Relaxed point defects in KHoO2 (R-3m)

Each is one defect in a periodic cell, named by the atoms that it adds and removes. Nearby atoms may have rearranged, and its site needn't be the most stable one. Unless it was free, the lattice is the bulk crystal's, which may come from another functional.

Mo in place of one Ho atom (Ho15K16MoO32, atomic moments summing to 2.8 μB), loosely relaxed in r2SCAN:
64
Lattice="6.8589 -3.96 -6.1884 0 7.92 -6.1884 6.8589 3.96 6.1884" pbc="T T T"
O 6.858 1.975 -10.427
O 5.14 4.948 -10.426
O 8.575 4.948 -10.426
Ho 6.858 5.935 -9.283
O 6.857 3.957 -8.141
K 8.537 4.927 -6.151
K 3.435 7.916 -6.192
K 6.856 7.916 -6.192
K 6.859 2.018 -6.148
K 5.179 4.928 -6.149
O 3.431 0.006 -4.241
O 6.857 0.003 -4.237
O 10.284 0.008 -4.241
O 1.723 2.966 -4.242
O 5.197 2.998 -4.209
O 8.517 2.999 -4.208
O 11.991 2.965 -4.243
O 3.434 5.933 -4.237
O 6.858 5.873 -4.207
O 10.281 5.934 -4.238
O 5.151 8.9 -4.241
O 8.565 8.899 -4.244
Ho 5.152 1.005 -3.098
Ho 8.562 1.004 -3.098
Ho 3.447 3.956 -3.098
Mo 6.858 3.957 -3.098
Ho 10.268 3.959 -3.098
Ho 1.712 6.928 -3.094
Ho 5.153 6.91 -3.097
Ho 8.563 6.91 -3.097
Ho 12.002 6.927 -3.095
Ho 3.427 9.897 -3.096
Ho 10.286 9.895 -3.096
O 5.15 -0.985 -1.953
O 8.563 -0.984 -1.952
O 3.435 1.981 -1.957
O 6.857 2.042 -1.988
O 10.28 1.982 -1.958
O 5.198 4.914 -1.988
O 8.518 4.917 -1.986
O 1.723 4.95 -1.952
O 11.991 4.951 -1.951
O 3.431 7.906 -1.952
O 6.857 7.91 -1.958
O 10.284 7.906 -1.952
K 10.28 -0.003 -0.005
K 1.716 2.973 -0.003
K 5.177 2.987 -0.045
K 8.536 2.986 -0.046
K 11.997 2.972 -0.004
K 3.428 5.936 -0.004
K 6.856 5.895 -0.046
K 10.285 5.935 -0.002
K 5.139 8.9 -0.004
K 8.575 8.9 -0.005
O 6.858 3.957 1.948
Ho 6.86 1.978 3.09
Ho 5.144 4.949 3.089
Ho 8.572 4.949 3.088
Ho 6.856 7.918 3.092
O 5.141 2.966 4.23
O 8.575 2.968 4.231
O 6.858 5.941 4.232
K 6.857 3.956 6.184

Mo in place of one Ho atom (Ho31K32MoO64, charge +2, atomic moments summing to 0.9 μB), relaxed in r2SCAN:
128
Lattice="-13.7178 0 0 -6.8589 -11.88 0 -6.8589 -3.96 12.3767" pbc="T T T"
K -20.576 -11.88 0.014
K -17.158 -11.877 0.019
K -13.717 -11.875 0.039
K -10.276 -11.877 0.02
K -18.865 -8.92 0.019
K -15.421 -8.903 0.022
K -12.013 -8.902 0.021
K -8.569 -8.92 0.019
K -13.717 -5.954 0.021
K -17.143 -5.942 0.039
K -10.289 -5.941 0.038
K -6.858 -5.944 0.016
K -15.424 -2.961 0.02
K -12.01 -2.962 0.02
K -8.576 -2.967 0.016
K -5.139 -2.967 0.017
O -15.431 -10.89 1.944
O -12.004 -10.889 1.943
O -17.146 -7.919 1.944
O -13.718 -7.92 1.949
O -10.289 -7.919 1.944
O -6.859 -7.919 1.95
O -15.433 -4.951 1.944
O -12.003 -4.951 1.944
O -8.574 -4.951 1.945
O -5.143 -4.951 1.946
O -10.288 -1.98 1.949
O -6.859 -1.979 1.945
O -3.43 -1.98 1.949
O -18.862 -10.89 1.95
O -8.573 -10.89 1.95
O -13.718 -1.98 1.95
Ho -17.147 -9.9 3.094
Ho -13.718 -9.9 3.099
Ho -10.288 -9.9 3.094
Ho -6.859 -9.9 3.089
Ho -15.433 -6.93 3.099
Ho -12.003 -6.93 3.099
Ho -8.573 -6.93 3.094
Ho -5.144 -6.93 3.094
Ho -13.718 -3.96 3.094
Ho -10.288 -3.96 3.094
Ho -6.859 -3.96 3.094
Ho -3.43 -3.96 3.094
Ho -12.003 -0.99 3.089
Ho -8.573 -0.991 3.094
Ho -5.144 -0.991 3.094
Ho -1.714 -0.99 3.089
O -20.576 -11.88 4.24
O -17.148 -11.881 4.244
O -13.718 -11.881 4.239
O -10.288 -11.881 4.244
O -18.863 -8.91 4.244
O -15.433 -8.91 4.238
O -12.003 -8.91 4.238
O -8.573 -8.911 4.245
O -17.148 -5.94 4.239
O -13.718 -5.94 4.238
O -10.288 -5.94 4.239
O -6.859 -5.942 4.243
O -15.433 -2.969 4.244
O -12.003 -2.969 4.244
O -8.575 -2.969 4.242
O -5.143 -2.97 4.243
K -6.86 -7.925 6.15
K -10.293 -1.979 6.15
K -20.578 -13.846 6.168
K -22.282 -10.898 6.167
K -18.873 -10.898 6.166
K -15.43 -10.88 6.169
K -12.007 -10.88 6.169
K -17.137 -7.923 6.169
K -13.718 -7.92 6.174
K -10.3 -7.923 6.169
K -15.426 -4.958 6.168
K -12.012 -4.959 6.168
K -8.578 -4.953 6.171
K -5.141 -4.953 6.172
K -6.86 -1.977 6.172
K -3.428 -1.979 6.15
O -15.472 -12.856 8.148
O -11.964 -12.856 8.148
O -18.869 -6.973 8.148
O -8.567 -6.973 8.149
O -6.859 -3.961 8.149
O -17.115 -3.933 8.148
O -10.321 -3.933 8.148
O -22.082 -12.749 8.233
O -19.075 -12.747 8.234
O -20.576 -10.156 8.237
O -17.178 -9.917 8.165
O -13.717 -9.905 8.162
O -10.257 -9.918 8.166
O -15.437 -6.927 8.162
O -11.999 -6.927 8.163
O -13.718 -3.923 8.167
Mo -20.577 -11.88 9.283
Ho -17.128 -11.88 9.283
Ho -13.718 -11.88 9.283
Ho -10.307 -11.881 9.282
Ho -18.85 -8.894 9.285
Ho -15.428 -8.908 9.281
Ho -12.007 -8.908 9.281
Ho -8.585 -8.894 9.285
Ho -17.147 -5.94 9.283
Ho -13.718 -5.943 9.281
Ho -10.288 -5.94 9.283
Ho -6.859 -5.937 9.284
Ho -15.444 -2.986 9.28
Ho -11.992 -2.986 9.28
Ho -8.57 -2.972 9.284
Ho -5.148 -2.972 9.285
O -20.577 -13.604 10.328
O -22.079 -11.014 10.331
O -19.072 -11.011 10.332
O -13.718 -13.855 10.403
O -23.976 -13.843 10.4
O -17.178 -13.842 10.399
O -15.472 -10.903 10.417
O -11.963 -10.904 10.417
O -20.576 -7.957 10.399
O -17.179 -7.947 10.417
O -13.717 -7.919 10.417
O -10.255 -7.947 10.417
O -18.858 -4.953 10.403
O -8.578 -4.953 10.402
O -15.425 -4.907 10.417
O -12.01 -4.907 10.417

Mo in place of one Ho atom (Ho15K16MoO32, charge +3), loosely relaxed in HSE06:
64
Lattice="6.8589 -3.96 -6.1884 0 7.92 -6.1884 6.8589 3.96 6.1884" pbc="T T T"
O 6.858 1.972 -10.388
O 5.14 4.95 -10.388
O 8.577 4.948 -10.389
Ho 5.152 2.973 -9.292
Ho 6.859 5.928 -9.294
O 6.859 3.957 -8.157
K 6.855 1.966 -6.219
K 5.133 4.95 -6.22
K 8.58 4.952 -6.217
K 3.396 7.916 -6.191
K 10.317 7.917 -6.186
O 3.469 0.032 -4.225
O 6.858 0.05 -4.188
O 10.243 0.03 -4.226
O 1.768 2.986 -4.229
O 11.95 2.988 -4.228
O 6.855 5.593 -4.15
O 3.474 5.91 -4.192
O 10.243 5.909 -4.188
O 5.153 8.848 -4.23
O 8.561 8.852 -4.227
O 5.446 3.144 -4.144
O 8.267 3.141 -4.148
Ho 5.12 0.951 -3.097
Ho 8.595 0.953 -3.096
Ho 3.384 3.957 -3.095
Mo 6.86 3.965 -3.102
Ho 10.326 3.952 -3.096
Ho 1.708 6.931 -3.104
Ho 5.12 6.964 -3.094
Ho 8.592 6.964 -3.097
O 6.856 2.332 -2.054
O 5.149 -0.938 -1.97
O 8.569 -0.938 -1.97
O 3.47 2.002 -2.003
O 10.246 1.999 -2.001
O 5.446 4.772 -2.049
O 8.271 4.773 -2.049
O 1.763 4.927 -1.966
O 11.951 4.924 -1.972
O 3.471 7.884 -1.965
O 6.857 7.87 -2.004
O 10.242 7.883 -1.969
K 6.859 -0.005 -0.008
K 1.697 2.94 -0.002
K 12.016 2.942 0.001
K 5.133 2.96 0.024
K 8.582 2.96 0.021
K 3.427 5.936 -0.003
K 6.858 5.95 0.023
K 10.29 5.936 -0.004
K 5.158 8.934 -0.003
K 8.557 8.933 -0.002
K 6.858 11.877 -0.002
O 6.859 3.958 1.957
Ho 3.433 1.975 3.087
Ho 6.853 1.99 3.096
Ho 10.285 1.977 3.089
Ho 5.154 4.942 3.094
Ho 8.56 4.943 3.1
Ho 6.861 7.913 3.089
O 5.137 2.967 4.198
O 8.574 2.964 4.195
O 6.855 5.942 4.198

Mo in place of one Ho atom (Ho15K16MoO32, charge +2, atomic moments summing to 1 μB), relaxed in HSE06:
64
Lattice="6.8589 -3.96 -6.1884 0 7.92 -6.1884 6.8589 3.96 6.1884" pbc="T T T"
O 6.858 1.975 -10.396
O 5.141 4.949 -10.395
O 8.573 4.948 -10.394
O 6.857 3.957 -8.154
K 6.857 1.985 -6.198
K 5.147 4.943 -6.2
K 8.568 4.943 -6.2
O 3.463 0.026 -4.23
O 6.857 0.033 -4.207
O 10.252 0.027 -4.23
O 1.756 2.982 -4.232
O 11.958 2.982 -4.232
O 3.459 5.919 -4.209
O 10.256 5.919 -4.209
O 5.152 8.861 -4.231
O 8.563 8.86 -4.233
O 5.367 3.098 -4.141
O 8.348 3.097 -4.141
O 6.857 5.667 -4.137
Ho 6.857 -1.984 -3.099
Ho 5.135 0.973 -3.1
Ho 8.579 0.973 -3.099
Ho 3.411 3.959 -3.098
Mo 6.858 3.957 -3.099
Ho 10.304 3.96 -3.097
Ho 1.712 6.927 -3.1
Ho 5.131 6.94 -3.095
Ho 8.584 6.94 -3.096
Ho 12.003 6.928 -3.1
Ho 10.286 9.895 -3.098
O 6.857 2.249 -2.057
O 5.369 4.816 -2.054
O 8.347 4.817 -2.053
O 5.149 -0.947 -1.963
O 8.565 -0.947 -1.963
O 3.459 1.995 -1.989
O 10.255 1.996 -1.99
O 1.755 4.932 -1.962
O 11.96 4.933 -1.962
O 3.462 7.888 -1.962
O 6.857 7.879 -1.99
O 10.252 7.887 -1.962
K 3.405 -0.002 -0.002
K 6.857 -0.004 -0.005
K 10.31 -0.002 -0.003
K 1.702 2.947 -0.002
K 12.013 2.947 -0.003
K 5.147 2.971 0.005
K 8.568 2.971 0.005
K 3.428 5.936 -0.004
K 6.858 5.93 0.006
K 10.287 5.936 -0.002
K 5.155 8.927 -0.003
K 8.559 8.927 -0.003
O 6.858 3.955 1.958
Ho 3.428 1.977 3.091
Ho 6.859 1.98 3.094
Ho 5.148 4.946 3.094
Ho 8.567 4.946 3.093
Ho 6.857 7.918 3.09
O 5.14 2.965 4.2
O 8.576 2.966 4.201
O 6.858 5.942 4.202
K 6.857 3.957 6.184

Mo in place of one Ho atom (Ho15K16MoO32, charge +1, atomic moments summing to 1.9 μB), relaxed in HSE06:
64
Lattice="6.8589 -3.96 -6.1884 0 7.92 -6.1884 6.8589 3.96 6.1884" pbc="T T T"
O 6.861 1.975 -10.408
O 8.578 4.949 -10.403
O 5.141 4.951 -10.407
Ho 5.15 2.97 -9.284
O 6.864 3.958 -8.154
K 6.848 2.004 -6.169
K 5.159 4.924 -6.177
K 8.569 4.944 -6.185
K 3.418 7.912 -6.196
O 3.442 0.014 -4.234
O 6.859 0.019 -4.212
O 10.255 0.024 -4.229
O 1.729 2.967 -4.238
O 5.228 3.021 -4.191
O 11.976 2.973 -4.232
O 8.411 3.083 -4.151
O 6.872 5.721 -4.154
O 3.453 5.927 -4.214
O 10.278 5.935 -4.216
O 5.152 8.867 -4.231
O 8.564 8.877 -4.23
Ho 6.854 -1.983 -3.097
Ho 5.133 0.999 -3.117
Ho 8.567 0.996 -3.099
Ho 11.999 0.992 -3.096
Ho 3.431 3.942 -3.113
Mo 6.858 3.957 -3.098
Ho 10.283 3.972 -3.081
Ho 1.716 6.921 -3.098
Ho 5.147 6.918 -3.09
Ho 8.582 6.915 -3.077
Ho 3.428 9.897 -3.096
Ho 6.859 9.897 -3.096
O 5.151 -0.963 -1.965
O 8.562 -0.955 -1.963
O 3.438 1.98 -1.978
O 10.263 1.988 -1.981
O 6.841 2.194 -2.042
O 5.304 4.83 -2.046
O 1.738 4.941 -1.963
O 8.486 4.894 -2.007
O 11.986 4.948 -1.957
O 3.458 7.89 -1.964
O 6.856 7.896 -1.982
O 10.273 7.9 -1.961
K 6.858 -0.002 -0.004
K 10.297 0.003 0
K 1.703 2.96 -0.009
K 5.146 2.971 -0.008
K 8.556 2.989 -0.02
K 12.004 2.963 -0.003
K 3.429 5.937 -0.004
K 6.866 5.911 -0.027
K 10.287 5.937 -0.004
K 5.153 8.914 0
K 8.57 8.911 -0.003
O 6.852 3.956 1.96
Ho 10.288 1.977 3.091
Ho 8.566 4.946 3.092
Ho 6.858 7.917 3.09
O 5.136 2.965 4.209
O 8.575 2.963 4.212
O 6.853 5.941 4.213
K 6.858 3.957 6.184

Mo in place of one Ho atom (Ho15K16MoO32, atomic moments summing to 2.8 μB), relaxed in HSE06:
64
Lattice="6.8589 -3.96 -6.1884 0 7.92 -6.1884 6.8589 3.96 6.1884" pbc="T T T"
O 6.858 1.975 -10.412
O 5.141 4.949 -10.412
O 8.574 4.948 -10.413
O 6.857 3.958 -8.156
K 6.858 2.008 -6.162
K 5.169 4.932 -6.162
K 8.546 4.932 -6.163
K 3.43 7.916 -6.191
O 3.438 0.01 -4.229
O 6.857 0.008 -4.226
O 10.278 0.01 -4.23
O 1.729 2.969 -4.229
O 5.205 3.002 -4.204
O 8.51 3.002 -4.204
O 11.986 2.968 -4.23
O 3.438 5.931 -4.227
O 6.858 5.866 -4.204
O 10.277 5.931 -4.227
O 5.149 8.893 -4.23
O 8.565 8.893 -4.23
Ho 6.858 -1.979 -3.095
Ho 5.158 1.014 -3.097
Ho 8.557 1.013 -3.098
Ho 11.998 0.99 -3.099
Ho 3.459 3.957 -3.097
Mo 6.858 3.957 -3.097
Ho 10.256 3.957 -3.097
Ho 1.717 6.925 -3.095
Ho 5.158 6.901 -3.098
Ho 8.557 6.901 -3.097
Ho 11.998 6.925 -3.096
Ho 6.858 9.893 -3.099
Ho 10.286 9.897 -3.097
O 5.149 -0.978 -1.965
O 8.566 -0.977 -1.965
O 3.438 1.983 -1.967
O 6.858 2.049 -1.991
O 10.276 1.983 -1.968
O 1.729 4.946 -1.965
O 5.205 4.912 -1.991
O 8.511 4.912 -1.991
O 11.985 4.946 -1.965
O 3.438 7.904 -1.965
O 6.857 7.906 -1.968
O 10.277 7.904 -1.965
K 6.857 -0.003 -0.003
K 10.285 -0.003 -0.003
K 1.714 2.969 -0.003
K 5.169 2.982 -0.033
K 8.545 2.982 -0.033
K 12 2.969 -0.004
K 3.428 5.937 -0.003
K 6.857 5.906 -0.033
K 10.287 5.937 -0.003
K 5.141 8.905 -0.003
K 8.573 8.904 -0.004
K 6.857 11.877 -0.003
O 6.857 3.957 1.962
Ho 3.427 1.977 3.091
Ho 8.576 4.95 3.089
Ho 6.857 7.917 3.091
O 5.141 2.966 4.217
O 8.574 2.967 4.218
O 6.858 5.939 4.218

Mo in place of one Ho atom (Ho15K16MoO32, charge -1, atomic moments summing to 1.8 μB), relaxed in HSE06:
64
Lattice="6.8589 -3.96 -6.1884 0 7.92 -6.1884 6.8589 3.96 6.1884" pbc="T T T"
O 6.858 1.976 -10.423
O 5.141 4.949 -10.42
O 8.574 4.948 -10.421
O 6.857 3.958 -8.163
K 6.858 2.052 -6.115
K 5.198 4.91 -6.125
K 8.518 4.91 -6.126
O 3.424 -0.002 -4.229
O 6.857 -0.002 -4.241
O 10.292 -0.001 -4.23
O 5.105 2.942 -4.244
O 8.61 2.942 -4.244
O 1.713 2.962 -4.228
O 12.002 2.961 -4.228
O 3.432 5.937 -4.243
O 6.858 5.93 -4.202
O 10.282 5.936 -4.243
O 5.149 8.906 -4.231
O 8.566 8.905 -4.232
Ho 6.858 -1.976 -3.095
Ho 1.719 0.995 -3.103
Ho 5.16 1.026 -3.106
Ho 8.555 1.025 -3.106
Ho 11.996 0.995 -3.102
Ho 3.484 3.957 -3.097
Mo 6.858 3.957 -3.097
Ho 10.232 3.957 -3.097
Ho 1.718 6.921 -3.092
Ho 5.16 6.889 -3.089
Ho 8.555 6.89 -3.089
Ho 11.997 6.92 -3.092
Ho 6.859 9.889 -3.1
Ho 10.286 9.896 -3.097
O 5.149 -0.99 -1.965
O 8.566 -0.99 -1.964
O 3.433 1.978 -1.951
O 6.858 1.985 -1.993
O 10.281 1.978 -1.951
O 1.714 4.953 -1.967
O 5.105 4.972 -1.951
O 8.61 4.973 -1.95
O 12.001 4.953 -1.967
O 3.424 7.915 -1.965
O 6.857 7.916 -1.953
O 10.292 7.915 -1.965
K 5.197 3.004 -0.069
K 8.517 3.004 -0.069
K 6.857 5.862 -0.079
K 3.442 -0.003 -0.004
K 6.857 -0.003 -0.003
K 10.274 -0.003 -0.004
K 1.72 2.986 -0.007
K 11.994 2.986 -0.007
K 3.428 5.937 -0.003
K 10.287 5.937 -0.002
K 5.135 8.888 0
K 8.58 8.888 -0.001
K 6.857 11.876 -0.004
O 6.857 3.956 1.969
Ho 3.427 1.977 3.091
Ho 6.857 7.918 3.091
O 5.141 2.966 4.224
O 8.573 2.967 4.225
O 6.857 5.937 4.227

Mo in place of one Ho atom (Ho15K16MoO32, charge -2, atomic moments summing to 0.9 μB), loosely relaxed in HSE06:
64
Lattice="6.8589 -3.96 -6.1884 0 7.92 -6.1884 6.8589 3.96 6.1884" pbc="T T T"
O 6.86 1.978 -10.449
O 8.576 4.949 -10.446
O 5.142 4.95 -10.446
O 6.859 3.96 -8.183
K 6.861 2.037 -6.14
K 5.195 4.92 -6.141
K 8.525 4.918 -6.141
O 6.858 0.006 -4.255
O 5.057 2.913 -4.331
O 8.673 2.911 -4.341
O 3.439 5.934 -4.255
O 10.282 5.938 -4.257
O 6.864 6.04 -4.328
O 3.415 -0.002 -4.23
O 10.305 -0.001 -4.23
O 1.706 2.957 -4.23
O 12.012 2.956 -4.231
O 5.153 8.924 -4.23
O 8.568 8.923 -4.233
Ho 6.86 -1.963 -3.101
Ho 1.726 0.997 -3.11
Ho 11.992 0.997 -3.109
Ho 5.192 1.072 -3.106
Ho 8.521 1.078 -3.108
Ho 3.535 3.96 -3.105
Mo 6.86 3.959 -3.108
Ho 10.186 3.963 -3.108
Ho 5.196 6.84 -3.105
Ho 8.527 6.848 -3.106
Ho 1.73 6.919 -3.1
Ho 11.99 6.918 -3.101
Ho 6.861 9.887 -3.109
O 5.149 -1.003 -1.982
O 8.568 -1.003 -1.982
O 3.436 1.982 -1.958
O 10.28 1.986 -1.96
O 1.707 4.959 -1.982
O 12.011 4.961 -1.98
O 3.416 7.922 -1.983
O 6.86 7.914 -1.958
O 10.304 7.921 -1.982
O 6.856 1.882 -1.886
O 5.049 5.006 -1.873
O 8.66 5.006 -1.883
K 5.192 3 -0.074
K 8.525 2.999 -0.073
K 6.858 5.884 -0.074
K 3.472 0 -0.009
K 6.859 0 -0.014
K 10.248 0.001 -0.015
K 1.737 3.007 -0.01
K 11.982 3.006 -0.013
K 3.43 5.939 -0.015
K 10.288 5.94 -0.013
K 5.123 8.871 -0.01
K 8.595 8.872 -0.01
O 6.859 3.96 1.966
Ho 3.429 1.98 3.081
Ho 10.287 1.979 3.082
Ho 6.858 7.922 3.08
O 5.141 2.967 4.235
O 8.579 2.969 4.237
O 6.86 5.946 4.236
K 6.859 3.96 6.173

Mo in place of one Ho atom (Ho15K16MoO32, charge -3), loosely relaxed in HSE06:
64
Lattice="6.8589 -3.96 -6.1884 0 7.92 -6.1884 6.8589 3.96 6.1884" pbc="T T T"
O 6.86 1.977 -10.459
O 5.141 4.95 -10.454
O 8.576 4.95 -10.454
O 6.859 3.96 -8.203
K 6.861 2.073 -6.117
K 5.225 4.904 -6.117
K 8.495 4.903 -6.117
O 5.006 2.892 -4.372
O 8.715 2.891 -4.372
O 6.86 6.099 -4.373
O 6.858 0.007 -4.268
O 3.436 5.935 -4.269
O 10.283 5.938 -4.271
O 3.407 -0.006 -4.228
O 10.314 -0.005 -4.228
O 1.698 2.953 -4.229
O 12.02 2.952 -4.23
O 5.153 8.933 -4.227
O 8.568 8.931 -4.231
Ho 6.859 -1.95 -3.098
Ho 1.735 1.001 -3.113
Ho 11.985 1.002 -3.11
Ho 5.211 1.106 -3.105
Ho 8.505 1.104 -3.105
Ho 3.557 3.96 -3.105
Mo 6.863 3.958 -3.11
Ho 10.161 3.965 -3.105
Ho 5.209 6.813 -3.105
Ho 8.51 6.814 -3.105
Ho 1.739 6.913 -3.098
Ho 11.979 6.913 -3.099
Ho 6.863 9.875 -3.111
O 5.148 -1.013 -1.984
O 8.568 -1.014 -1.983
O 1.697 4.964 -1.982
O 12.022 4.966 -1.98
O 3.406 7.926 -1.985
O 10.313 7.926 -1.983
O 3.433 1.983 -1.945
O 10.283 1.985 -1.948
O 6.859 7.913 -1.947
O 6.858 1.824 -1.839
O 5.01 5.025 -1.843
O 8.71 5.028 -1.84
K 5.221 3.015 -0.098
K 8.496 3.015 -0.099
K 6.859 5.849 -0.097
K 3.494 0.001 -0.01
K 6.859 -0.001 -0.016
K 10.226 0.001 -0.015
K 1.747 3.024 -0.008
K 11.971 3.023 -0.012
K 3.431 5.939 -0.017
K 10.289 5.94 -0.014
K 5.113 8.855 -0.013
K 8.605 8.855 -0.014
O 6.859 3.958 1.985
Ho 3.429 1.98 3.082
Ho 10.286 1.979 3.083
Ho 6.857 7.922 3.081
O 5.14 2.967 4.243
O 8.58 2.969 4.246
O 6.861 5.948 4.246
K 6.859 3.961 6.172

Sr in place of one K atom (Ho16K15O32Sr, atomic moments summing to 0.7 μB), relaxed in r2SCAN:
64
Lattice="6.8589 -3.96 -6.1884 0 7.92 -6.1884 6.8589 3.96 6.1884" pbc="T T T"
O 6.91 2.015 -10.528
O 8.535 4.924 -10.522
O 5.189 4.978 -10.515
Ho 6.859 0.007 -9.286
O 6.856 3.962 -8.183
K 5.103 -0.911 -6.194
K 3.433 1.985 -6.19
K 6.857 2 -6.21
K 1.765 4.879 -6.193
K 5.157 4.943 -6.212
K 8.561 4.947 -6.203
K 11.979 4.915 -6.189
O 3.413 0.002 -4.206
O 6.86 0.014 -4.244
O 10.305 -0.007 -4.222
O 1.705 2.957 -4.199
O 5.147 2.973 -4.249
O 8.579 2.974 -4.24
O 12.02 2.962 -4.236
O 3.441 5.937 -4.243
O 6.864 5.943 -4.242
O 10.261 5.928 -4.246
O 5.144 8.927 -4.216
O 8.575 8.925 -4.239
Ho 12.004 6.933 -3.164
Ho 3.431 -1.978 -3.098
Ho 6.863 -1.966 -3.105
Ho 5.149 0.996 -3.097
Ho 8.572 0.996 -3.095
Ho 11.997 0.996 -3.091
Ho 3.438 3.963 -3.098
Ho 6.862 3.964 -3.097
Ho 10.287 3.966 -3.097
Ho 1.725 6.929 -3.102
Ho 5.151 6.926 -3.099
Ho 8.573 6.93 -3.097
Ho 6.865 9.892 -3.091
Ho 1.724 0.992 -3.033
O 5.149 -1.001 -1.959
O 8.577 -1 -1.974
O 6.86 1.984 -1.954
O 10.281 1.991 -1.953
O 1.703 4.962 -1.959
O 5.145 4.952 -1.953
O 12.016 4.974 -1.993
O 3.42 7.933 -1.974
O 6.861 7.913 -1.951
O 10.313 7.922 -1.99
O 3.463 2.001 -1.948
O 8.578 4.954 -1.945
Sr 0.003 0.006 -0.005
K 3.485 0.007 -0.006
K 6.861 0.005 -0.004
K 10.24 0.002 -0.004
K 1.745 3.011 -0.004
K 5.166 2.981 0.007
K 8.567 2.987 0.017
K 3.433 5.945 -0.004
K 6.87 5.928 0.014
O 6.867 3.966 1.99
Ho 3.43 1.985 3.093
O 5.192 3.001 4.326
O 8.535 2.951 4.32
O 6.817 5.916 4.327

Sr in place of one K atom (Ho32K31O64Sr, charge +1), relaxed in r2SCAN:
128
Lattice="-13.7178 0 0 -6.8589 -11.88 0 -6.8589 -3.96 12.3767" pbc="T T T"
K -8.613 -8.842 0
K -5.104 -8.843 -0.001
K -10.287 -5.942 -0.001
K -6.858 -5.927 0.005
K -11.962 -3.042 -0.001
K -8.56 -2.979 0.005
K -5.156 -2.979 0.004
Sr -13.717 -0.002 0.002
K -10.208 -0.002 0
K -6.858 -0.002 -0.001
K -3.508 -0.002 -0.001
O -18.924 -10.928 1.822
O -8.507 -10.93 1.819
O -13.717 -1.909 1.821
O -3.438 -1.988 1.949
O -15.427 -10.891 1.951
O -12.006 -10.891 1.951
O -17.144 -7.919 1.952
O -13.717 -7.922 1.962
O -10.291 -7.918 1.952
O -6.858 -7.911 1.95
O -15.433 -4.956 1.951
O -12 -4.957 1.952
O -8.572 -4.951 1.958
O -5.144 -4.952 1.958
O -10.278 -1.988 1.95
O -6.858 -1.983 1.958
Ho -17.137 -9.897 3.071
Ho -13.717 -9.904 3.095
Ho -10.295 -9.897 3.07
Ho -6.859 -9.893 3.077
Ho -15.433 -6.931 3.095
Ho -12.001 -6.931 3.095
Ho -8.571 -6.927 3.095
Ho -5.144 -6.926 3.096
Ho -13.717 -3.972 3.07
Ho -10.283 -3.964 3.096
Ho -6.857 -3.962 3.105
Ho -3.433 -3.964 3.095
Ho -11.995 -0.997 3.076
Ho -8.569 -0.995 3.096
Ho -5.147 -0.995 3.095
Ho -1.722 -0.996 3.075
O -20.576 -11.882 4.198
O -17.168 -11.872 4.203
O -13.716 -11.883 4.24
O -10.267 -11.873 4.202
O -18.864 -8.935 4.203
O -15.449 -8.922 4.227
O -11.983 -8.924 4.226
O -8.57 -8.935 4.203
O -17.147 -5.941 4.24
O -13.717 -5.92 4.227
O -10.286 -5.941 4.241
O -6.858 -5.946 4.244
O -15.413 -2.958 4.202
O -12.021 -2.957 4.203
O -8.576 -2.97 4.243
O -5.139 -2.97 4.244
K -18.867 -10.895 6.17
K -15.437 -10.901 6.186
K -11.997 -10.901 6.187
K -8.57 -10.895 6.169
K -20.576 -7.922 6.187
K -17.157 -7.922 6.187
K -13.716 -7.922 6.187
K -10.276 -7.922 6.188
K -18.864 -4.949 6.204
K -15.437 -4.943 6.187
K -11.997 -4.942 6.187
K -8.568 -4.949 6.205
K -17.146 -1.982 6.187
K -13.718 -1.978 6.17
K -10.287 -1.982 6.188
K -6.857 -1.986 6.205
O -22.294 -12.874 8.131
O -18.857 -12.874 8.131
O -20.576 -9.898 8.131
O -17.147 -9.903 8.134
O -13.717 -9.924 8.148
O -10.286 -9.903 8.135
O -15.449 -6.921 8.147
O -11.984 -6.921 8.148
O -13.717 -3.961 8.134
O -15.413 -12.886 8.171
O -12.02 -12.886 8.172
O -18.864 -6.908 8.171
O -8.57 -6.909 8.171
O -17.167 -3.971 8.172
O -10.266 -3.971 8.171
O -6.857 -3.962 8.177
Ho -25.712 -14.847 9.3
Ho -15.439 -14.847 9.298
Ho -24.001 -11.88 9.28
Ho -20.576 -11.882 9.27
Ho -17.151 -11.88 9.279
Ho -13.716 -11.873 9.305
Ho -22.29 -8.917 9.279
Ho -18.862 -8.917 9.279
Ho -15.433 -8.912 9.279
Ho -12.001 -8.913 9.279
Ho -20.576 -5.951 9.299
Ho -17.138 -5.947 9.305
Ho -13.718 -5.94 9.28
Ho -10.295 -5.947 9.304
Ho -15.427 -2.969 9.28
Ho -12.006 -2.968 9.279
O -23.995 -13.856 10.426
O -20.576 -13.861 10.417
O -17.155 -13.856 10.425
O -22.289 -10.892 10.417
O -18.862 -10.892 10.417
O -15.433 -10.887 10.423
O -12.001 -10.888 10.424
O -20.575 -7.933 10.425
O -17.143 -7.926 10.423
O -13.717 -7.922 10.413
O -10.29 -7.925 10.423
O -15.427 -4.953 10.424
O -12.006 -4.953 10.423
O -13.716 -13.935 10.554
O -18.922 -4.916 10.552
O -8.51 -4.915 10.553
K -22.278 -12.864 12.371
K -18.874 -12.865 12.37
K -24.005 -9.902 12.375
K -20.576 -9.917 12.37
K -22.33 -7.001 12.375
